Relaxed surfaces of TiHg7Mg8 (P4/mmm)

Miller indices refer to the conventional cell with roughly a = 4.8 Å, c = 13.9 Å. A slab's termination, or an adsorbate's site, needn't be the most stable one. Unless it was free, the lattice is the bulk crystal's, which may come from another functional.

A (114) slab (42 Hg, 48 Mg and 6 Ti atoms), relaxed in RPBE with the first 32 atoms held:
96
Lattice="6.8568 0 0 0 40.459 0 0 0 19.9378" pbc="T T F"
Hg 3.428 9.599 9.87
Hg 0 19.777 9.929
Hg 3.428 29.828 9.87
Hg 0 40.006 9.929
Mg 1.714 2.114 9.964
Mg 5.143 2.114 9.964
Ti 0 4.648 9.969
Hg 3.428 4.648 9.969
Mg 1.714 7.183 9.974
Mg 5.143 7.183 9.974
Hg 0 9.749 10.009
Mg 1.714 12.222 9.958
Mg 5.143 12.222 9.958
Hg 0 14.763 9.969
Hg 3.428 14.763 9.969
Mg 1.714 17.303 9.98
Mg 5.143 17.303 9.98
Mg 1.714 22.343 9.964
Mg 5.143 22.343 9.964
Ti 0 24.878 9.969
Hg 3.428 24.878 9.969
Mg 1.714 27.412 9.974
Mg 5.143 27.412 9.974
Hg 0 29.979 10.009
Mg 1.714 32.452 9.958
Mg 5.143 32.452 9.958
Hg 0 34.992 9.969
Hg 3.428 34.992 9.969
Mg 1.714 37.533 9.98
Mg 5.143 37.533 9.98
Hg 3.428 19.927 10.067
Hg 3.428 40.157 10.067
Hg 3.428 1.847 6.963
Hg 3.428 22.076 6.963
Hg 0 12.023 7.14
Hg 0 17.135 7.117
Hg 3.428 17.142 7.093
Hg 0 32.252 7.14
Hg 0 37.364 7.117
Hg 3.428 37.372 7.093
Hg 3.428 12.083 7.151
Hg 3.428 32.313 7.151
Hg 0 1.912 7.403
Mg 1.765 4.33 7.385
Mg 5.092 4.33 7.385
Mg 1.687 9.478 7.39
Mg 5.17 9.478 7.39
Mg 1.698 14.615 7.437
Mg 5.159 14.615 7.437
Mg 1.725 19.626 7.437
Mg 5.132 19.626 7.437
Hg 0 22.142 7.403
Mg 1.765 24.559 7.385
Mg 5.092 24.559 7.385
Mg 1.687 29.708 7.39
Mg 5.17 29.708 7.39
Mg 1.698 34.844 7.437
Mg 5.159 34.844 7.437
Mg 1.725 39.856 7.437
Mg 5.132 39.856 7.437
Hg 0 6.85 7.502
Hg 0 27.08 7.502
Ti 3.428 6.871 7.626
Ti 3.428 27.1 7.626
Ti 3.428 2.426 12.312
Ti 3.428 22.655 12.312
Hg 0 2.446 12.436
Hg 0 22.676 12.436
Hg 0 7.384 12.535
Mg 1.725 9.9 12.501
Mg 5.132 9.9 12.501
Mg 1.698 14.911 12.501
Mg 5.159 14.911 12.501
Mg 1.687 20.048 12.548
Mg 5.17 20.048 12.548
Hg 0 27.613 12.535
Mg 1.725 30.129 12.501
Mg 5.132 30.129 12.501
Mg 1.698 35.14 12.501
Mg 5.159 35.14 12.501
Mg 1.687 40.277 12.548
Mg 5.17 40.277 12.548
Mg 1.765 4.966 12.553
Mg 5.092 4.966 12.553
Mg 1.765 25.196 12.553
Mg 5.092 25.196 12.553
Hg 0 12.391 12.82
Hg 3.428 12.384 12.845
Hg 3.428 17.443 12.787
Hg 0 17.503 12.797
Hg 0 32.621 12.82
Hg 3.428 32.613 12.845
Hg 0 37.733 12.797
Hg 3.428 37.672 12.787
Hg 3.428 7.45 12.975
Hg 3.428 27.679 12.975

A (114) slab with H added as an adsorbate (1 H, 42 Hg, 48 Mg and 6 Ti atoms, net moment 0.6 μB), relaxed in RPBE with the first 64 atoms held:
97
Lattice="6.8568 0 0 0 40.459 0 0 0 19.9378" pbc="T T F"
Hg 3.428 1.847 5.713
Hg 3.428 22.076 5.713
Hg 3.428 17.142 5.843
Hg 3.428 37.372 5.843
Hg 0 12.023 5.89
Hg 3.428 12.083 5.901
Hg 0 17.135 5.867
Hg 0 32.252 5.89
Hg 3.428 32.313 5.901
Hg 0 37.364 5.867
Mg 1.765 4.33 6.135
Mg 5.092 4.33 6.135
Mg 1.687 9.478 6.14
Mg 5.17 9.478 6.14
Mg 1.765 24.559 6.135
Mg 5.092 24.559 6.135
Mg 1.687 29.708 6.14
Mg 5.17 29.708 6.14
Hg 0 1.912 6.153
Mg 1.698 14.615 6.187
Mg 5.159 14.615 6.187
Mg 1.725 19.626 6.187
Mg 5.132 19.626 6.187
Hg 0 22.142 6.153
Mg 1.698 34.844 6.187
Mg 5.159 34.844 6.187
Mg 1.725 39.856 6.187
Mg 5.132 39.856 6.187
Hg 0 6.85 6.252
Hg 0 27.08 6.252
Ti 3.428 6.871 6.376
Ti 3.428 27.1 6.376
Hg 3.428 9.599 8.62
Hg 3.428 29.828 8.62
Mg 1.714 2.114 8.714
Mg 5.143 2.114 8.714
Ti 0 4.648 8.719
Hg 3.428 4.648 8.719
Mg 1.714 7.183 8.724
Mg 5.143 7.183 8.724
Mg 1.714 12.222 8.708
Mg 5.143 12.222 8.708
Hg 0 14.763 8.719
Hg 3.428 14.763 8.719
Mg 1.714 17.303 8.73
Mg 5.143 17.303 8.73
Hg 0 19.777 8.679
Mg 1.714 22.343 8.714
Mg 5.143 22.343 8.714
Ti 0 24.878 8.719
Hg 3.428 24.878 8.719
Mg 1.714 27.412 8.724
Mg 5.143 27.412 8.724
Mg 1.714 32.452 8.708
Mg 5.143 32.452 8.708
Hg 0 34.992 8.719
Hg 3.428 34.992 8.719
Mg 1.714 37.533 8.73
Mg 5.143 37.533 8.73
Hg 0 40.006 8.679
Hg 0 9.749 8.759
Hg 3.428 19.927 8.817
Hg 0 29.979 8.759
Hg 3.428 40.157 8.817
Ti 3.427 2.474 11.072
Ti 3.426 22.752 11.073
Hg 0.002 2.479 11.194
Hg 0.004 22.708 11.177
Mg 1.756 5.011 11.291
Mg 5.102 5.008 11.292
Mg 1.719 9.968 11.252
Mg 5.137 9.968 11.251
Mg 1.69 14.974 11.27
Mg 5.165 14.973 11.27
Mg 1.694 20.1 11.297
Mg 5.162 20.103 11.296
Mg 1.746 25.247 11.265
Mg 5.111 25.245 11.265
Mg 1.713 30.25 11.253
Mg 5.144 30.251 11.252
Mg 1.691 35.224 11.274
Mg 5.165 35.223 11.275
Mg 1.693 40.318 11.302
Mg 5.165 40.321 11.302
Hg 0.001 7.438 11.357
Hg 3.431 27.788 11.524
Hg 3.426 12.461 11.633
Hg 6.856 12.465 11.64
Hg 3.426 17.47 11.582
Hg 6.854 17.576 11.6
Hg 0.001 27.718 11.565
Hg 0 32.734 11.633
Hg 3.428 37.707 11.575
Hg 6.855 37.806 11.607
Hg 3.429 7.51 11.687
Hg 3.427 32.724 11.659
H 3.43 24.348 12.102

A (114) slab (42 Hg, 48 Mg and 6 Ti atoms), relaxed in RPBE with the first 64 atoms held:
96
Lattice="6.8568 0 0 0 40.459 0 0 0 19.9378" pbc="T T F"
Hg 3.428 1.847 5.713
Hg 3.428 22.076 5.713
Hg 3.428 17.142 5.843
Hg 3.428 37.372 5.843
Hg 0 12.023 5.89
Hg 3.428 12.083 5.901
Hg 0 17.135 5.867
Hg 0 32.252 5.89
Hg 3.428 32.313 5.901
Hg 0 37.364 5.867
Mg 1.765 4.33 6.135
Mg 5.092 4.33 6.135
Mg 1.687 9.478 6.14
Mg 5.17 9.478 6.14
Mg 1.765 24.559 6.135
Mg 5.092 24.559 6.135
Mg 1.687 29.708 6.14
Mg 5.17 29.708 6.14
Hg 0 1.912 6.153
Mg 1.698 14.615 6.187
Mg 5.159 14.615 6.187
Mg 1.725 19.626 6.187
Mg 5.132 19.626 6.187
Hg 0 22.142 6.153
Mg 1.698 34.844 6.187
Mg 5.159 34.844 6.187
Mg 1.725 39.856 6.187
Mg 5.132 39.856 6.187
Hg 0 6.85 6.252
Hg 0 27.08 6.252
Ti 3.428 6.871 6.376
Ti 3.428 27.1 6.376
Hg 3.428 9.599 8.62
Hg 3.428 29.828 8.62
Mg 1.714 2.114 8.714
Mg 5.143 2.114 8.714
Ti 0 4.648 8.719
Hg 3.428 4.648 8.719
Mg 1.714 7.183 8.724
Mg 5.143 7.183 8.724
Mg 1.714 12.222 8.708
Mg 5.143 12.222 8.708
Hg 0 14.763 8.719
Hg 3.428 14.763 8.719
Mg 1.714 17.303 8.73
Mg 5.143 17.303 8.73
Hg 0 19.777 8.679
Mg 1.714 22.343 8.714
Mg 5.143 22.343 8.714
Ti 0 24.878 8.719
Hg 3.428 24.878 8.719
Mg 1.714 27.412 8.724
Mg 5.143 27.412 8.724
Mg 1.714 32.452 8.708
Mg 5.143 32.452 8.708
Hg 0 34.992 8.719
Hg 3.428 34.992 8.719
Mg 1.714 37.533 8.73
Mg 5.143 37.533 8.73
Hg 0 40.006 8.679
Hg 0 9.749 8.759
Hg 3.428 19.927 8.817
Hg 0 29.979 8.759
Hg 3.428 40.157 8.817
Ti 3.428 2.449 11.071
Ti 3.429 22.678 11.074
Hg -0.001 2.46 11.189
Mg 1.721 9.948 11.249
Mg 5.136 9.948 11.249
Hg 6.855 22.689 11.188
Mg 1.721 30.18 11.247
Mg 5.136 30.18 11.247
Mg 1.757 4.987 11.292
Mg 5.1 4.987 11.292
Hg 0 7.416 11.349
Mg 1.691 14.943 11.267
Mg 5.167 14.943 11.267
Mg 1.69 20.061 11.297
Mg 5.167 20.06 11.297
Mg 1.751 25.222 11.288
Mg 5.105 25.223 11.288
Mg 1.693 35.174 11.266
Mg 5.165 35.174 11.266
Mg 1.69 40.29 11.297
Mg 5.168 40.29 11.296
Hg 0 27.652 11.351
Hg 0 12.438 11.642
Hg 3.429 12.437 11.648
Hg 3.429 17.441 11.563
Hg 0 17.54 11.607
Hg 0 32.675 11.648
Hg 3.429 37.67 11.56
Hg 0.001 37.77 11.61
Hg 3.429 7.488 11.681
Hg 3.428 27.716 11.676
Hg 3.429 32.665 11.654
